Relaxed surfaces of Ca2GaPN4 (Pmn21)

Miller indices refer to the conventional cell with roughly a = 6.3 Å, b = 6.3 Å, c = 5.2 Å. A slab's termination, or an adsorbate's site, needn't be the most stable one. Unless it was free, the lattice is the bulk crystal's, which may come from another functional.

A (110) slab (12 Ca, 6 Ga, 24 N and 6 P atoms), relaxed in r2SCAN:
48
Lattice="5.276 0 0 0 8.9285 0 0 0 27.4489" pbc="T T F"
Ca 0.096 0.166 7.678
N 0.868 7.02 7.989
N 2.918 0.547 8.056
Ga 2.641 7.55 8.154
Ca 2.585 3.986 8.295
N 3.701 6.06 8.531
P 0.024 6.063 9.038
N 0.567 4.543 9.134
N 0.817 0.605 9.735
P 2.44 0.846 9.684
N 2.792 2.429 10.073
Ca 5.198 2.596 10.117
N 0.108 6.624 10.635
N 3.153 8.612 10.607
Ca 2.573 6.266 10.665
Ga 5.082 8.481 10.998
Ga 2.445 2.94 12.032
Ca 5.25 4.863 12.223
N 0.567 2.636 12.3
N 2.768 4.896 12.514
Ca 2.561 8.643 12.873
N 0.125 0.006 12.953
N 3.442 1.781 13.124
P 5.06 1.625 13.306
P 2.422 5.237 14.142
N 0.804 5.082 14.325
N 2.763 6.857 14.496
Ca 5.199 7.147 14.575
N 0.13 1.967 14.935
N 3.206 4.226 15.149
Ca 2.612 1.999 15.226
Ga 5.083 3.922 15.417
Ga 2.444 7.31 16.451
N 2.746 0.239 16.814
Ca 5.211 0.596 16.784
N 0.515 7.178 16.842
Ca 2.56 4.266 17.332
N 0.154 4.433 17.376
N 3.455 6.258 17.714
P 5.078 6.016 17.765
N 3.205 2.319 18.315
P 2.662 0.799 18.411
N 1.063 0.802 18.918
Ca 5.223 2.876 19.154
Ga 0.003 8.24 19.295
N 0.28 6.315 19.393
N 3.506 8.771 19.46
Ca 2.734 6.696 19.771
